Relaxed crystal structures

VBrCl2 (P-1), relaxed in r2SCAN+U:
{"group": "P-1", "cell": {"a": 6.282, "b": 6.378, "c": 7.148, "alpha": 90.11, "beta": 114.44, "gamma": 122.11}, "sites": [["V", "2i", 0.1606, 0.3265, 0.0004], ["Br", "2i", 0.0097, 0.43, 0.2369], ["Cl", "2i", 0.2771, 0.0713, 0.2202], ["Cl", "2i", 0.356, 0.2911, 0.7839]]}

Cs3V2Cl9 (P63/mmc), relaxed in r2SCAN+U:
{"group": "P6_3/mmc", "cell": {"a": 7.318, "c": 18.122}, "sites": [["Cs", "2b", 0, 0, 0.25], ["Cs", "4f", "1/3", "2/3", 0.0775], ["V", "4f", "1/3", "2/3", 0.8415], ["Cl", "6h", 0.5179, 0.0358, 0.25], ["Cl", "12k", 0.8226, 0.6452, 0.0924]]}

VICl2 (P-1), relaxed in r2SCAN+U:
{"group": "P-1", "cell": {"a": 6.683, "b": 6.577, "c": 7.757, "alpha": 86.11, "beta": 117.26, "gamma": 124.63}, "sites": [["V", "2i", 0.1772, 0.3359, -0.0002], ["I", "2i", 0.015, 0.4261, 0.2437], ["Cl", "2i", 0.2728, 0.073, 0.2035], ["Cl", "2i", 0.3532, 0.3029, 0.7946]]}

VCl4 (P21/c), relaxed in r2SCAN+U:
{"group": "P2_1/c", "cell": {"a": 9.75, "b": 6.618, "c": 9.837, "beta": 101.49}, "sites": [["V", "4e", 0.2517, 0.0768, 0.1332], ["Cl", "4e", 0.0824, 0.9155, 0.1924], ["Cl", "4e", 0.3044, 0.9185, 0.9611], ["Cl", "4e", 0.4283, 0.0871, 0.3018], ["Cl", "4e", 0.1938, 0.3833, 0.0816]]}

Cs2VCl5 (P4/mmm), relaxed in r2SCAN+U:
{"group": "P4/mmm", "cell": {"a": 7.379, "c": 4.973}, "sites": [["V", "1a", 0, 0, 0], ["Cs", "2e", 0, 0.5, 0.5], ["Cl", "1b", 0, 0, 0.5], ["Cl", "4j", 0.2272, 0.2272, 0]]}
